Relaxed structures from a DFT study of an adlayer of CH on Mo(321)

They can include metastable forms and reference structures, such as a clean host or a free molecule. Learned potentials proposed many of the starting structures, and made any amorphous part.

A slab (C14H14Mo66), relaxed in rev-vdW-DF2 with the first 30 atoms held:
94
Lattice="9.9571 0 0 -1.9914 11.1768 0 0 0 25" pbc="T T F"
Mo 0 0 6
Mo 7.966 1.863 6
Mo 5.974 3.726 6
Mo 3.983 5.588 6
Mo 1.991 7.451 6
Mo 0 9.314 6
Mo 2.987 0.532 6.841
Mo 0.996 2.395 6.841
Mo 8.961 4.258 6.841
Mo 6.97 6.121 6.841
Mo 4.978 7.983 6.841
Mo 2.987 9.846 6.841
Mo 5.974 1.065 7.683
Mo 3.983 2.927 7.683
Mo 1.991 4.79 7.683
Mo 0 6.653 7.683
Mo 7.966 8.516 7.683
Mo 5.974 10.379 7.683
Mo 8.961 1.597 8.525
Mo 6.97 3.46 8.525
Mo 4.978 5.322 8.525
Mo 2.987 7.185 8.525
Mo 0.996 9.048 8.525
Mo -0.996 10.911 8.525
Mo 3.983 0.266 9.366
Mo 1.991 2.129 9.366
Mo 0 3.992 9.366
Mo 7.966 5.854 9.366
Mo 5.974 7.717 9.366
Mo 3.983 9.58 9.366
Mo 6.957 0.801 10.178
Mo 4.969 2.668 10.187
Mo 2.964 4.534 10.161
Mo 0.981 6.402 10.198
Mo -1.004 8.264 10.185
Mo 6.961 10.115 10.193
Mo 0.009 1.359 11.042
Mo 0.005 10.67 11.041
Mo 7.943 3.2 11.092
Mo 5.971 5.056 11.063
Mo 3.97 6.916 11.083
Mo 2.01 8.797 11.052
Mo 2.983 1.843 11.854
Mo 0.976 3.715 11.923
Mo 8.946 5.574 11.896
Mo 6.975 7.405 11.908
Mo 5.005 9.271 11.913
Mo 2.995 11.162 11.94
Mo 3.983 4.246 12.637
Mo 8.022 0.569 12.676
Mo 0.038 8.074 12.668
Mo 8.022 9.884 12.694
Mo 5.988 2.353 12.764
Mo 1.978 6.11 12.754
Mo 0.853 1.152 13.57
Mo 6.718 4.825 13.618
Mo 4.747 6.71 13.64
Mo 2.794 8.592 13.601
Mo 0.933 10.57 13.608
Mo 8.812 3.065 13.685
C 4.917 3.317 14.332
C 0.929 7.047 14.34
C 7.011 1.472 14.39
Mo 2.657 2.952 14.422
C 3.007 5.177 14.352
Mo 8.65 6.567 14.359
Mo 6.599 8.5 14.379
C -1.186 8.736 14.375
Mo 4.614 10.449 14.408
C 6.88 10.71 14.354
C 2.502 0.904 15.018
C 0.538 2.707 14.995
Mo 0.812 4.866 15.046
C 6.504 6.461 14.96
C 4.487 8.371 14.978
C 2.52 10.178 15.003
Mo 4.752 1.191 15.065
C 8.434 4.569 15.072
H 5.309 3.933 15.189
H 3.55 5.615 15.237
H 1.261 7.612 15.243
H 9.253 0.017 15.287
H 7.52 1.903 15.288
H -0.778 9.247 15.28
H 2.136 0.68 16.038
H 0.35 2.339 16.023
H 6.299 6.271 16.037
H 4.244 8.193 16.049
H 2.317 9.822 16.032
H 8.097 4.408 16.112
C 5.011 1.46 16.807
C 1.04 5.144 16.791
H 5.2 1.613 17.878
H 1.2 5.312 17.866

A slab (C14H14Mo66), relaxed in rev-vdW-DF2 with the first 30 atoms held:
94
Lattice="9.9571 0 0 -1.9914 11.1768 0 0 0 25" pbc="T T F"
Mo 0 0 6
Mo 7.966 1.863 6
Mo 5.974 3.726 6
Mo 3.983 5.588 6
Mo 1.991 7.451 6
Mo 0 9.314 6
Mo 2.987 0.532 6.841
Mo 0.996 2.395 6.841
Mo 8.961 4.258 6.841
Mo 6.97 6.121 6.841
Mo 4.978 7.983 6.841
Mo 2.987 9.846 6.841
Mo 5.974 1.065 7.683
Mo 3.983 2.927 7.683
Mo 1.991 4.79 7.683
Mo 0 6.653 7.683
Mo 7.966 8.516 7.683
Mo 5.974 10.379 7.683
Mo 8.961 1.597 8.525
Mo 6.97 3.46 8.525
Mo 4.978 5.322 8.525
Mo 2.987 7.185 8.525
Mo 0.996 9.048 8.525
Mo -0.996 10.911 8.525
Mo 3.983 0.266 9.366
Mo 1.991 2.129 9.366
Mo 0 3.992 9.366
Mo 7.966 5.854 9.366
Mo 5.974 7.717 9.366
Mo 3.983 9.58 9.366
Mo 6.947 0.803 10.176
Mo 4.973 2.672 10.197
Mo 2.977 4.536 10.175
Mo 0.973 6.391 10.176
Mo -1.001 8.26 10.197
Mo 6.96 10.124 10.175
Mo 0.005 1.345 11.046
Mo 3.987 6.933 11.046
Mo 7.96 3.203 11.075
Mo 5.975 5.066 11.061
Mo 1.986 8.791 11.075
Mo 0.001 10.655 11.061
Mo 2.985 1.841 11.879
Mo 1.003 3.682 11.885
Mo 6.968 7.43 11.879
Mo 4.986 9.271 11.885
Mo 8.961 5.573 11.954
Mo 2.987 11.162 11.954
Mo 7.987 0.539 12.66
Mo 4.025 4.286 12.657
Mo 2.013 6.127 12.66
Mo 8.008 9.874 12.657
Mo 5.983 2.416 12.78
Mo 0.008 8.005 12.781
Mo 0.801 1.137 13.598
Mo 8.765 2.987 13.61
Mo 6.863 4.955 13.642
Mo 4.784 6.726 13.598
Mo 2.791 8.576 13.61
Mo 0.889 10.543 13.642
C 2.882 5.104 14.326
C 6.865 10.692 14.326
C 7.012 1.478 14.372
Mo 2.647 2.894 14.376
C 4.846 3.28 14.379
Mo 0.632 4.841 14.404
C 1.037 7.066 14.372
Mo 6.63 8.482 14.376
C -1.129 8.868 14.379
Mo 4.615 10.43 14.405
C 2.476 0.879 15.038
C 0.528 2.78 14.96
C 8.482 4.564 15.009
C 6.458 6.467 15.038
C 4.511 8.368 14.96
C 2.508 10.152 15.009
Mo 4.763 1.159 15.059
Mo 8.745 6.747 15.059
H 9.27 0.016 15.242
H 5.2 3.902 15.232
H 3.295 5.604 15.242
H -0.774 9.491 15.232
H 7.524 1.876 15.284
H 1.549 7.464 15.285
H 0.295 2.594 16.031
H 8.282 4.207 16.04
H 4.278 8.182 16.031
H 2.308 9.796 16.04
H 2.127 0.678 16.068
H 6.109 6.267 16.068
C 4.997 1.413 16.808
C -0.979 7.002 16.809
H 5.17 1.546 17.885
H -0.807 7.133 17.886

A slab (C18H18Mo66), relaxed in rev-vdW-DF2 with the first 30 atoms held:
102
Lattice="9.9571 0 0 -1.9914 11.1768 0 0 0 25" pbc="T T F"
Mo 0 0 6
Mo 7.966 1.863 6
Mo 5.974 3.726 6
Mo 3.983 5.588 6
Mo 1.991 7.451 6
Mo 0 9.314 6
Mo 2.987 0.532 6.841
Mo 0.996 2.395 6.841
Mo 8.961 4.258 6.841
Mo 6.97 6.121 6.841
Mo 4.978 7.983 6.841
Mo 2.987 9.846 6.841
Mo 5.974 1.065 7.683
Mo 3.983 2.927 7.683
Mo 1.991 4.79 7.683
Mo 0 6.653 7.683
Mo 7.966 8.516 7.683
Mo 5.974 10.379 7.683
Mo 8.961 1.597 8.525
Mo 6.97 3.46 8.525
Mo 4.978 5.322 8.525
Mo 2.987 7.185 8.525
Mo 0.996 9.048 8.525
Mo -0.996 10.911 8.525
Mo 3.983 0.266 9.366
Mo 1.991 2.129 9.366
Mo 0 3.992 9.366
Mo 7.966 5.854 9.366
Mo 5.974 7.717 9.366
Mo 3.983 9.58 9.366
Mo 6.957 0.808 10.184
Mo 4.976 2.665 10.181
Mo 2.974 4.534 10.184
Mo 0.993 6.391 10.182
Mo -1.009 8.26 10.184
Mo 6.968 10.116 10.181
Mo 0.009 1.338 11.039
Mo 5.984 5.063 11.039
Mo 2.001 8.789 11.04
Mo 7.991 3.193 11.076
Mo 4.008 6.919 11.077
Mo 0.025 10.644 11.077
Mo 4.981 0 11.915
Mo 2.999 1.87 11.878
Mo 0.999 3.726 11.915
Mo -0.984 5.595 11.877
Mo 6.973 7.451 11.916
Mo 4.99 9.321 11.878
Mo 8.084 0.459 12.745
Mo 4.101 4.184 12.745
Mo 0.118 7.91 12.746
Mo 6.078 2.322 12.754
Mo 2.095 6.049 12.755
Mo 8.069 9.774 12.755
Mo 0.913 1.085 13.591
Mo 6.887 4.81 13.591
Mo 2.904 8.536 13.592
Mo 8.883 3.016 13.663
Mo 4.9 6.742 13.664
Mo 0.917 10.467 13.664
C 7.326 1.586 14.306
C 5.301 3.471 14.325
C 3.343 5.312 14.306
C 1.318 7.197 14.326
C -0.641 9.038 14.306
C 7.292 10.922 14.325
Mo 1.896 3.61 14.378
Mo 7.87 7.334 14.378
Mo 3.888 11.06 14.377
Mo 3.847 1.745 14.455
Mo -0.135 5.47 14.455
Mo 5.839 9.196 14.455
C 1.979 0.531 15.363
H 7.329 1.692 15.406
H 5.288 3.58 15.427
C 7.954 4.252 15.361
H 3.347 5.419 15.406
H 1.306 7.307 15.427
C 3.972 7.981 15.362
H -0.637 9.145 15.406
H 7.279 11.032 15.427
C 0.166 3.486 15.643
C 6.138 7.214 15.643
C 2.154 10.937 15.64
C 2.068 1.906 15.708
C 8.039 5.628 15.704
C 4.057 9.356 15.706
C 4.892 0.862 16.057
C 0.91 4.59 16.058
C 6.885 8.316 16.058
H 7.73 3.555 16.177
H 3.746 7.283 16.178
H -0.238 11.009 16.178
H -0.293 2.752 16.313
H 5.679 6.48 16.313
H 1.696 10.203 16.311
H 1.86 2.135 16.764
H 7.828 5.857 16.76
H 3.848 9.585 16.762
H 5.167 1.122 17.084
H 1.184 4.852 17.085
H 7.16 8.578 17.085
